Relaxed structures from a DFT study of these cases, among others:
- the reaction GaCl2* + F* + HCl(g) → GaCl3* + HF(g) at a top Ga atom (originally bonded to 6 F) on GaF3(01-12) at its sixfold site
- the reaction GaCl3* → Ga vacancy + GaCl3(g) at a top Ga atom (originally bonded to 6 F) on GaF3(01-12) at its sixfold site
- the reaction Ga* + 3 F* → Ga vacancy + GaF3(g) at a top Ga atom (originally bonded to 6 F) on GaF3(01-12) at its sixfold site
- the reaction Ga* + 3 F* + 3 HCl(g) → Ga vacancy + GaCl3(g) + 3 HF(g) at a top Ga atom (originally bonded to 6 F) on GaF3(01-12) at its sixfold site
- the vacancy left by removing a top Ga atom (originally bonded to 6 F) and 3 F on GaF3(01-12) at its sixfold site
- the etch reaction GaF3(s) + 3 HCl(g) → GaCl3(g) + 3 HF(g) of bulk GaF3 (R-3c)
- the reaction GaCl2* + F* + SiCl4(g) → GaCl3* + SiFCl3(g) at a top Ga atom (originally bonded to 6 F) on GaF3(01-12) at its sixfold site
- the reaction Ga* + 3 F* + 3 SiCl4(g) → Ga vacancy + GaCl3(g) + 3 SiFCl3(g) at a top Ga atom (originally bonded to 6 F) on GaF3(01-12) at its sixfold site

They can include metastable forms and reference structures, such as a clean host or a free molecule. Learned potentials proposed many of the starting structures, and made any amorphous part.

A slab (Cl3F141Ga48), relaxed in r2SCAN+rVV10 with the first 56 atoms held:
192
Lattice="14.2072 0 0 0.9766 14.1736 0 0 0 30" pbc="T T F"
F 6.819 0.623 6
F 13.922 0.623 6
F 3.511 4.167 6.001
F 10.614 4.166 6
F 7.306 7.71 6
F 14.411 7.71 6
F 3.999 11.253 6
F 11.103 11.253 6
F 2.131 0.551 7.268
F 9.235 0.551 7.268
F 4.355 1.89 7.332
F 11.459 1.89 7.331
F 5.927 4.095 7.269
F 13.031 4.095 7.268
F 1.047 5.433 7.332
F 8.151 5.433 7.331
F 2.62 7.638 7.269
F 9.723 7.638 7.268
F 4.843 8.977 7.332
F 11.947 8.977 7.331
F 6.415 11.182 7.269
F 13.519 11.181 7.269
F 1.536 12.52 7.332
F 8.639 12.52 7.331
Ga 0.254 0.226 7.605
Ga 7.357 0.226 7.605
Ga 4.05 3.77 7.606
Ga 11.153 3.77 7.605
Ga 0.742 7.313 7.606
Ga 7.846 7.313 7.605
Ga 4.538 10.857 7.606
Ga 11.642 10.857 7.605
Ga 3.792 0.278 8.02
Ga 10.896 0.278 8.02
Ga 0.484 3.821 8.02
Ga 7.588 3.821 8.02
Ga 4.28 7.365 8.02
Ga 11.384 7.365 8.02
Ga 0.973 10.908 8.02
Ga 8.076 10.908 8.02
F 7.137 2.047 8.249
F 14.241 2.047 8.249
F 2.252 3.317 8.225
F 9.355 3.317 8.225
F 3.829 5.591 8.25
F 10.933 5.591 8.249
F 6.048 6.86 8.226
F 13.151 6.86 8.225
F 7.626 9.134 8.249
F 14.729 9.134 8.25
F 2.74 10.403 8.226
F 9.844 10.403 8.225
F 4.318 12.678 8.249
F 11.421 12.678 8.249
F 6.536 13.947 8.225
F 13.639 13.947 8.225
F 11.676 3.446 9.46
F 4.564 3.465 9.48
F 1.275 6.991 9.464
F 8.35 7.002 9.484
F 5.059 10.523 9.465
F 12.167 10.529 9.46
F 1.754 14.073 9.461
F 8.857 14.072 9.458
F 3.42 0.883 9.709
F 10.522 0.881 9.707
F 7.212 4.424 9.708
F 14.315 4.439 9.699
F 3.957 7.923 9.747
F 11.01 7.963 9.711
F 7.695 11.505 9.707
F 14.805 11.513 9.706
F 1.01 2.244 10.846
F 8.125 2.239 10.849
F 13.366 7.976 10.846
F 10.057 11.514 10.832
F 5.766 0.888 10.852
F 12.873 0.887 10.853
F 2.471 4.437 10.883
F 9.565 4.432 10.85
F 11.915 5.788 10.867
F 1.509 9.326 10.865
F 8.597 9.318 10.904
F 2.954 11.507 10.854
F 5.297 12.869 10.858
F 12.403 12.873 10.865
F 4.829 5.788 10.96
F 6.258 7.967 10.954
Ga 0.47 0.469 11.21
Ga 7.574 0.469 11.206
Ga 4.27 4.007 11.248
Ga 11.365 4.011 11.211
Ga 0.964 7.555 11.213
Ga 4.757 11.091 11.213
Ga 11.856 11.097 11.21
Ga 8.068 7.541 11.254
Ga 4.028 0.466 11.475
Ga 11.131 0.472 11.474
Ga 0.71 4.018 11.452
Ga 7.825 4.005 11.47
Ga 11.63 7.559 11.479
Ga 1.206 11.101 11.467
Ga 8.313 11.109 11.465
Ga 4.526 7.549 11.583
F 9.321 0.049 11.818
F 2.218 0.053 11.82
F 10.832 2.301 11.832
F 6.022 3.57 11.823
F 13.11 3.593 11.808
F 0.42 5.848 11.821
F 7.535 5.826 11.847
F 9.822 7.135 11.838
F 11.33 9.386 11.838
F 6.503 10.682 11.823
F 13.605 10.677 11.813
F 0.915 12.93 11.826
F 8.009 12.938 11.818
F 3.73 2.293 11.851
F 2.707 7.141 11.857
F 4.227 9.387 11.877
F 0.112 1.102 12.978
F 7.207 1.11 12.967
F 3.94 4.635 13.038
F 11.016 4.65 12.979
F 0.573 8.188 12.98
F 11.498 11.731 12.979
F 4.395 11.751 12.973
F 7.7 8.138 13.055
F 4.557 0.095 13.23
F 11.675 0.125 13.223
F 1.202 3.65 13.192
F 8.372 3.642 13.216
F 12.189 7.22 13.232
F 1.738 10.741 13.212
F 8.893 10.805 13.195
F 5.031 7.256 13.406
F 9.6 1.047 14.432
F 4.947 2.376 14.403
F 11.985 2.431 14.442
F 1.535 5.968 14.414
F 8.685 5.952 14.421
F 2.94 8.124 14.416
F 10.12 8.113 14.425
F 6.777 11.704 14.383
F 13.867 11.66 14.419
F 2.012 13.055 14.433
F 9.196 13.097 14.402
F 2.484 0.951 14.493
F 6.285 4.58 14.452
F 13.385 4.567 14.494
F 12.464 9.526 14.503
F 5.369 9.567 14.561
Ga 0.669 0.676 14.67
Ga 7.8 0.706 14.652
Ga 4.484 4.124 14.72
Ga 11.583 4.224 14.667
Ga 1.143 7.759 14.664
Ga 8.35 7.785 14.731
Ga 12.074 11.331 14.671
Ga 4.987 11.383 14.661
Ga 8.593 11.378 15.049
Ga 4.315 0.668 15.089
Ga 11.393 0.682 15.082
F 2.762 3.509 15.15
Ga 0.99 4.176 15.058
Ga 8.094 4.212 15.064
Ga 11.894 7.751 15.099
Ga 1.449 11.298 15.065
F 6.167 0.206 15.341
F 9.949 3.752 15.344
Ga 4.647 7.926 15.291
F 8.188 9.564 15.321
F 3.314 10.931 15.284
F 13.235 0.213 15.363
F 0.465 2.343 15.425
F 7.616 2.362 15.413
F 11.412 5.903 15.418
F 13.732 7.302 15.399
F 0.991 9.446 15.406
F 10.439 10.908 15.377
F 11.917 13.009 15.425
F 4.838 13.012 15.494
Cl 4.101 5.723 16.176
Cl 6.778 7.331 16.185
F 8.209 11.977 16.639
F 4.023 1.33 16.673
F 11.044 1.263 16.684
F 7.808 4.669 16.719
F 0.776 4.784 16.675
F 11.497 8.293 16.705
F 1.107 11.849 16.679
Cl 3.958 8.745 17.176

A slab (Cl3F141Ga48), relaxed in r2SCAN+rVV10 with the first 56 atoms held:
192
Lattice="14.2072 0 0 0.9766 14.1736 0 0 0 30" pbc="T T F"
F 6.819 0.623 6
F 13.922 0.623 6
F 3.511 4.167 6.001
F 10.614 4.166 6
F 7.306 7.71 6
F 14.411 7.71 6
F 3.999 11.253 6
F 11.103 11.253 6
F 2.131 0.551 7.268
F 9.235 0.551 7.268
F 4.355 1.89 7.332
F 11.459 1.89 7.331
F 5.927 4.095 7.269
F 13.031 4.095 7.268
F 1.047 5.433 7.332
F 8.151 5.433 7.331
F 2.62 7.638 7.269
F 9.723 7.638 7.268
F 4.843 8.977 7.332
F 11.947 8.977 7.331
F 6.415 11.182 7.269
F 13.519 11.181 7.269
F 1.536 12.52 7.332
F 8.639 12.52 7.331
Ga 0.254 0.226 7.605
Ga 7.357 0.226 7.605
Ga 4.05 3.77 7.606
Ga 11.153 3.77 7.605
Ga 0.742 7.313 7.606
Ga 7.846 7.313 7.605
Ga 4.538 10.857 7.606
Ga 11.642 10.857 7.605
Ga 3.792 0.278 8.02
Ga 10.896 0.278 8.02
Ga 0.484 3.821 8.02
Ga 7.588 3.821 8.02
Ga 4.28 7.365 8.02
Ga 11.384 7.365 8.02
Ga 0.973 10.908 8.02
Ga 8.076 10.908 8.02
F 7.137 2.047 8.249
F 14.241 2.047 8.249
F 2.252 3.317 8.225
F 9.355 3.317 8.225
F 3.829 5.591 8.25
F 10.933 5.591 8.249
F 6.048 6.86 8.226
F 13.151 6.86 8.225
F 7.626 9.134 8.249
F 14.729 9.134 8.25
F 2.74 10.403 8.226
F 9.844 10.403 8.225
F 4.318 12.678 8.249
F 11.421 12.678 8.249
F 6.536 13.947 8.225
F 13.639 13.947 8.225
F 4.561 3.442 9.474
F 11.675 3.448 9.464
F 1.265 6.995 9.471
F 8.379 7 9.468
F 5.049 10.539 9.474
F 12.164 10.534 9.464
F 1.749 14.077 9.466
F 8.851 14.08 9.464
F 3.415 0.861 9.716
F 10.519 0.88 9.708
F 7.212 4.416 9.712
F 14.324 4.422 9.712
F 3.911 7.982 9.705
F 11.034 7.962 9.716
F 7.693 11.514 9.704
F 14.814 11.507 9.712
F 4.79 5.771 10.84
F 6.294 7.985 10.841
F 10.053 11.527 10.836
F 5.755 0.886 10.863
F 12.866 0.887 10.857
F 1.013 2.239 10.872
F 8.107 2.245 10.872
F 2.461 4.429 10.877
F 9.565 4.42 10.862
F 11.935 5.784 10.881
F 13.373 7.976 10.882
F 1.505 9.327 10.885
F 8.625 9.335 10.87
F 2.951 11.515 10.887
F 5.291 12.86 10.91
F 12.397 12.874 10.875
Ga 0.461 0.466 11.218
Ga 7.563 0.47 11.214
Ga 4.259 4.001 11.235
Ga 11.371 4.012 11.216
Ga 0.968 7.55 11.232
Ga 8.096 7.565 11.236
Ga 4.753 11.088 11.237
Ga 11.849 11.097 11.216
Ga 4.529 7.56 11.445
Ga 4.016 0.466 11.491
Ga 11.123 0.473 11.478
Ga 0.716 4.01 11.483
Ga 7.822 4.016 11.483
Ga 11.636 7.557 11.495
Ga 1.199 11.102 11.485
Ga 8.311 11.111 11.463
F 2.205 0.048 11.834
F 9.311 0.055 11.82
F 3.724 2.291 11.841
F 10.833 2.302 11.838
F 6.008 3.619 11.847
F 13.115 3.585 11.823
F 0.43 5.84 11.845
F 7.554 5.85 11.818
F 2.72 7.138 11.825
F 9.84 7.116 11.819
F 4.224 9.376 11.848
F 11.321 9.387 11.841
F 6.507 10.659 11.814
F 13.596 10.677 11.817
F 0.9 12.931 11.835
F 7.999 12.937 11.823
F 0.094 1.107 12.986
F 7.187 1.11 12.979
F 3.886 4.588 13.036
F 11 4.65 12.981
F 0.612 8.17 13.01
F 7.862 8.204 13.046
F 4.384 11.647 13.04
F 11.473 11.728 12.984
F 11.664 0.127 13.23
F 1.251 3.669 13.236
F 1.717 10.761 13.24
F 8.87 10.808 13.203
F 4.526 0.109 13.251
F 8.303 3.661 13.252
F 12.141 7.236 13.268
Cl 5.37 7.052 13.472
F 9.577 1.031 14.419
F 13.381 4.587 14.405
F 6.712 11.631 14.377
F 13.818 11.656 14.409
F 9.147 13.084 14.42
F 2.455 1 14.504
F 4.823 2.419 14.459
F 11.989 2.432 14.457
F 8.544 5.944 14.452
F 1.567 5.98 14.503
F 2.962 8.121 14.515
F 12.401 9.524 14.529
F 1.992 13.073 14.461
F 10.058 8.037 14.593
Ga 0.645 0.696 14.683
Ga 7.775 0.694 14.662
Ga 11.592 4.226 14.661
F 6.238 4.504 14.67
Ga 1.156 7.779 14.717
Ga 12.023 11.328 14.684
Ga 4.42 4.206 14.754
Ga 8.25 7.763 14.801
Ga 4.928 11.334 14.762
F 5.28 9.543 15.036
Ga 8.528 11.358 15.049
Ga 4.274 0.677 15.111
Ga 11.367 0.683 15.085
Ga 0.945 4.217 15.095
Ga 8.093 4.177 15.137
Ga 1.389 11.325 15.091
Ga 11.874 7.741 15.154
F 6.128 0.222 15.341
F 9.951 3.742 15.319
F 8.106 9.544 15.344
F 13.213 0.234 15.378
F 0.467 2.37 15.43
F 2.765 3.703 15.382
F 13.727 7.301 15.392
F 0.95 9.47 15.427
F 3.233 10.938 15.396
F 10.38 10.91 15.389
F 11.884 13.01 15.432
F 7.623 2.331 15.466
F 11.426 5.878 15.458
F 4.803 13.006 15.501
Ga 4.555 7.761 15.594
F 4.201 5.787 15.694
Cl 6.759 7.31 16.413
F 8.128 11.953 16.638
F 3.963 1.27 16.718
F 10.997 1.265 16.681
F 0.559 4.781 16.694
F 0.989 11.889 16.688
F 7.914 4.644 16.803
F 11.57 8.289 16.776
Cl 3.575 8.221 17.425

A slab (Cl3F141Ga48), relaxed in r2SCAN+rVV10 with the first 56 atoms held:
192
Lattice="14.2072 0 0 0.9766 14.1736 0 0 0 30" pbc="T T F"
F 6.819 0.623 6
F 13.922 0.623 6
F 3.511 4.167 6.001
F 10.614 4.166 6
F 7.306 7.71 6
F 14.411 7.71 6
F 3.999 11.253 6
F 11.103 11.253 6
F 2.131 0.551 7.268
F 9.235 0.551 7.268
F 4.355 1.89 7.332
F 11.459 1.89 7.331
F 5.927 4.095 7.269
F 13.031 4.095 7.268
F 1.047 5.433 7.332
F 8.151 5.433 7.331
F 2.62 7.638 7.269
F 9.723 7.638 7.268
F 4.843 8.977 7.332
F 11.947 8.977 7.331
F 6.415 11.182 7.269
F 13.519 11.181 7.269
F 1.536 12.52 7.332
F 8.639 12.52 7.331
Ga 0.254 0.226 7.605
Ga 7.357 0.226 7.605
Ga 4.05 3.77 7.606
Ga 11.153 3.77 7.605
Ga 0.742 7.313 7.606
Ga 7.846 7.313 7.605
Ga 4.538 10.857 7.606
Ga 11.642 10.857 7.605
Ga 3.792 0.278 8.02
Ga 10.896 0.278 8.02
Ga 0.484 3.821 8.02
Ga 7.588 3.821 8.02
Ga 4.28 7.365 8.02
Ga 11.384 7.365 8.02
Ga 0.973 10.908 8.02
Ga 8.076 10.908 8.02
F 7.137 2.047 8.249
F 14.241 2.047 8.249
F 2.252 3.317 8.225
F 9.355 3.317 8.225
F 3.829 5.591 8.25
F 10.933 5.591 8.249
F 6.048 6.86 8.226
F 13.151 6.86 8.225
F 7.626 9.134 8.249
F 14.729 9.134 8.25
F 2.74 10.403 8.226
F 9.844 10.403 8.225
F 4.318 12.678 8.249
F 11.421 12.678 8.249
F 6.536 13.947 8.225
F 13.639 13.947 8.225
F 11.681 3.445 9.459
F 4.562 3.459 9.484
F 1.277 6.988 9.462
F 8.357 6.991 9.477
F 12.163 10.528 9.456
F 5.032 10.556 9.492
F 1.754 14.086 9.464
F 8.854 14.074 9.461
F 3.424 0.873 9.716
F 10.519 0.886 9.706
F 7.209 4.419 9.71
F 14.322 4.441 9.702
F 3.933 7.915 9.733
F 11.015 7.964 9.712
F 7.705 11.504 9.708
F 14.801 11.537 9.693
F 12.868 0.902 10.85
F 1.498 9.338 10.837
F 10.049 11.509 10.83
F 5.763 0.887 10.864
F 8.121 2.233 10.858
F 1.015 2.258 10.854
F 2.477 4.447 10.893
F 9.567 4.425 10.85
F 4.823 5.774 10.939
F 11.923 5.788 10.861
F 6.263 7.956 10.942
F 13.375 7.982 10.85
F 8.613 9.306 10.904
F 2.953 11.54 10.901
F 5.295 12.871 10.904
F 12.394 12.878 10.863
Ga 0.465 0.482 11.213
Ga 7.567 0.46 11.212
Ga 11.372 4.012 11.206
Ga 8.077 7.534 11.241
Ga 0.973 7.567 11.207
Ga 11.845 11.099 11.204
Ga 4.272 3.998 11.255
Ga 4.752 11.095 11.285
Ga 1.193 11.12 11.444
Ga 4.022 0.464 11.493
Ga 11.128 0.476 11.472
Ga 0.718 4.03 11.46
Ga 7.826 3.998 11.467
Ga 4.521 7.543 11.535
Ga 11.639 7.559 11.476
Ga 8.31 11.098 11.473
F 2.207 0.07 11.838
F 9.319 0.052 11.819
F 10.835 2.306 11.835
F 6.024 3.576 11.841
F 13.119 3.603 11.817
F 7.542 5.82 11.844
F 0.425 5.86 11.824
F 9.833 7.122 11.832
F 4.172 9.364 11.81
F 11.329 9.382 11.84
F 6.518 10.647 11.802
F 13.59 10.681 11.787
F 8.011 12.929 11.829
F 15.097 12.951 11.816
F 3.729 2.296 11.86
F 2.707 7.145 11.869
F 0.099 1.142 12.975
F 7.201 1.1 12.977
F 11.014 4.657 12.971
F 7.714 8.107 13.05
F 0.63 8.212 12.984
F 11.467 11.734 12.968
F 3.944 4.622 13.06
F 4.489 11.691 13.067
F 11.672 0.134 13.225
F 8.356 3.636 13.223
F 1.249 3.685 13.208
F 12.242 7.217 13.218
F 1.67 10.745 13.18
F 8.878 10.786 13.21
F 4.556 0.14 13.254
F 4.991 7.14 13.343
F 5.389 9.465 14.064
F 13.826 11.719 14.345
F 9.585 1.034 14.425
F 11.998 2.441 14.443
F 13.397 4.597 14.439
F 8.769 5.918 14.401
F 1.583 6.024 14.401
F 10.191 8.126 14.351
F 1.97 13.105 14.406
F 9.173 13.074 14.432
F 2.471 1 14.515
F 4.901 2.408 14.537
F 6.281 4.596 14.522
F 12.493 9.543 14.499
F 6.782 11.611 14.494
Ga 0.657 0.725 14.669
Ga 7.784 0.685 14.662
Ga 11.6 4.234 14.651
Ga 1.182 7.806 14.673
Ga 8.448 7.758 14.688
F 3.009 8.215 14.691
Ga 12.054 11.343 14.656
Ga 4.482 4.185 14.76
Ga 4.997 11.194 14.839
Ga 1.378 11.356 15.015
Ga 4.285 0.609 15.122
Ga 11.379 0.69 15.08
Ga 0.984 4.235 15.051
Ga 8.127 4.187 15.069
Ga 11.945 7.759 15.079
Ga 4.87 8.004 15.123
Ga 8.585 11.341 15.085
F 3.178 10.909 15.153
F 2.78 3.642 15.277
F 9.977 3.736 15.341
F 8.229 9.497 15.346
F 6.156 0.198 15.367
F 13.228 0.266 15.381
F 0.475 2.402 15.42
F 7.621 2.352 15.417
F 11.438 5.91 15.407
F 13.768 7.307 15.396
F 0.935 9.481 15.395
F 10.444 10.88 15.374
F 11.903 13.016 15.427
F 4.808 12.947 15.467
Cl 6.853 7.19 16.085
Cl 4.092 5.957 16.157
F 1.006 11.88 16.636
F 3.969 1.202 16.729
F 11.01 1.27 16.679
F 7.873 4.644 16.731
F 0.72 4.871 16.651
F 11.491 8.283 16.676
F 8.289 11.923 16.701
Cl 5.007 9.697 16.759

A slab (Cl3F141Ga48), relaxed in r2SCAN+rVV10 with the first 56 atoms held:
192
Lattice="14.2072 0 0 0.9766 14.1736 0 0 0 30" pbc="T T F"
F 6.819 0.623 6
F 13.922 0.623 6
F 3.511 4.167 6.001
F 10.614 4.166 6
F 7.306 7.71 6
F 14.411 7.71 6
F 3.999 11.253 6
F 11.103 11.253 6
F 2.131 0.551 7.268
F 9.235 0.551 7.268
F 4.355 1.89 7.332
F 11.459 1.89 7.331
F 5.927 4.095 7.269
F 13.031 4.095 7.268
F 1.047 5.433 7.332
F 8.151 5.433 7.331
F 2.62 7.638 7.269
F 9.723 7.638 7.268
F 4.843 8.977 7.332
F 11.947 8.977 7.331
F 6.415 11.182 7.269
F 13.519 11.181 7.269
F 1.536 12.52 7.332
F 8.639 12.52 7.331
Ga 0.254 0.226 7.605
Ga 7.357 0.226 7.605
Ga 4.05 3.77 7.606
Ga 11.153 3.77 7.605
Ga 0.742 7.313 7.606
Ga 7.846 7.313 7.605
Ga 4.538 10.857 7.606
Ga 11.642 10.857 7.605
Ga 3.792 0.278 8.02
Ga 10.896 0.278 8.02
Ga 0.484 3.821 8.02
Ga 7.588 3.821 8.02
Ga 4.28 7.365 8.02
Ga 11.384 7.365 8.02
Ga 0.973 10.908 8.02
Ga 8.076 10.908 8.02
F 7.137 2.047 8.249
F 14.241 2.047 8.249
F 2.252 3.317 8.225
F 9.355 3.317 8.225
F 3.829 5.591 8.25
F 10.933 5.591 8.249
F 6.048 6.86 8.226
F 13.151 6.86 8.225
F 7.626 9.134 8.249
F 14.729 9.134 8.25
F 2.74 10.403 8.226
F 9.844 10.403 8.225
F 4.318 12.678 8.249
F 11.421 12.678 8.249
F 6.536 13.947 8.225
F 13.639 13.947 8.225
F 4.559 3.447 9.479
F 11.683 3.448 9.462
F 1.231 7.007 9.472
F 8.365 6.989 9.469
F 12.162 10.535 9.466
F 5.05 10.555 9.474
F 1.752 14.085 9.468
F 8.852 14.069 9.465
F 3.43 0.845 9.727
F 10.522 0.879 9.71
F 7.221 4.419 9.711
F 14.329 4.424 9.709
F 3.917 7.968 9.699
F 11.03 7.966 9.716
F 7.701 11.501 9.711
F 14.807 11.522 9.704
F 9.574 4.427 10.844
F 10.045 11.506 10.844
F 5.765 0.861 10.876
F 12.871 0.901 10.862
F 1.022 2.247 10.868
F 8.125 2.223 10.862
F 2.477 4.425 10.897
F 4.828 5.761 10.895
F 11.924 5.794 10.873
F 6.257 7.956 10.88
F 13.372 8.008 10.929
F 1.488 9.338 10.894
F 8.61 9.306 10.887
F 2.957 11.552 10.89
F 12.396 12.877 10.875
F 5.299 12.851 10.966
Ga 0.469 0.48 11.221
Ga 7.573 0.452 11.22
Ga 11.377 4.014 11.212
Ga 8.064 7.535 11.229
Ga 11.847 11.1 11.217
Ga 4.278 3.99 11.252
Ga 0.953 7.555 11.252
Ga 4.748 11.081 11.252
Ga 4.024 0.462 11.512
Ga 11.13 0.477 11.481
Ga 0.722 4.022 11.478
Ga 7.838 3.995 11.472
Ga 4.497 7.547 11.457
Ga 11.621 7.561 11.492
Ga 1.197 11.123 11.465
Ga 8.308 11.086 11.476
F 2.691 7.067 11.725
F 9.322 0.046 11.828
F 2.211 0.053 11.849
F 10.834 2.305 11.836
F 6.035 3.556 11.813
F 13.121 3.589 11.821
F 7.539 5.823 11.843
F 14.595 5.841 11.833
F 9.816 7.122 11.828
F 4.164 9.38 11.779
F 11.312 9.39 11.845
F 6.507 10.629 11.805
F 13.594 10.69 11.818
F 8.018 12.913 11.842
F 15.098 12.954 11.827
F 3.735 2.281 11.859
F 0.108 1.129 12.993
F 7.2 1.089 12.989
F 11.014 4.659 12.977
F 7.697 8.15 13.02
F 11.449 11.743 12.978
F 3.944 4.548 13.06
F 0.799 8.154 13.083
F 4.44 11.534 13.104
F 11.671 0.138 13.237
F 8.42 3.636 13.208
F 1.266 3.657 13.226
F 12.208 7.238 13.238
F 8.856 10.743 13.227
F 1.752 10.837 13.204
F 4.555 0.133 13.28
Cl 4.838 7.245 13.65
F 6.346 4.545 14.346
F 1.573 6.003 14.326
F 13.815 11.758 14.339
F 9.577 0.993 14.446
F 11.973 2.448 14.449
F 13.391 4.58 14.438
F 8.72 5.955 14.432
F 10.114 8.124 14.357
F 6.722 11.467 14.42
F 2.494 1.047 14.483
F 12.43 9.562 14.504
F 9.103 13.047 14.463
F 2.03 13.124 14.494
F 4.887 2.439 14.621
Ga 7.773 0.676 14.678
Ga 0.683 0.754 14.689
Ga 11.594 4.245 14.664
Ga 8.35 7.75 14.682
Ga 12.041 11.361 14.668
Ga 4.568 4.257 14.774
Ga 1.149 7.744 14.86
Ga 4.942 11.22 14.854
Ga 1.373 11.376 15.039
Ga 4.28 0.649 15.143
Ga 11.385 0.695 15.092
Ga 8.113 4.198 15.059
Ga 1.012 4.274 15.052
Ga 11.864 7.78 15.089
Ga 8.541 11.28 15.085
F 0.829 9.555 15.23
F 6.137 0.221 15.397
F 13.247 0.3 15.386
F 7.636 2.354 15.42
F 9.957 3.769 15.365
F 2.861 3.888 15.378
F 11.406 5.919 15.412
F 13.678 7.31 15.434
F 8.182 9.421 15.436
F 3.198 10.873 15.368
F 10.405 10.909 15.385
F 0.553 2.431 15.451
F 5.316 9.507 15.474
F 4.832 12.942 15.484
F 11.901 13.023 15.457
F 6.872 7.241 15.646
F 4.706 5.654 15.989
Ga 5.076 7.607 16.167
Cl 2.714 7.825 16.439
F 0.662 4.939 16.625
F 11.022 1.285 16.688
F 7.715 4.748 16.66
F 11.415 8.316 16.683
F 0.964 11.882 16.655
F 8.115 11.854 16.671
F 3.883 1.143 16.761
Cl 5.442 7.918 18.221
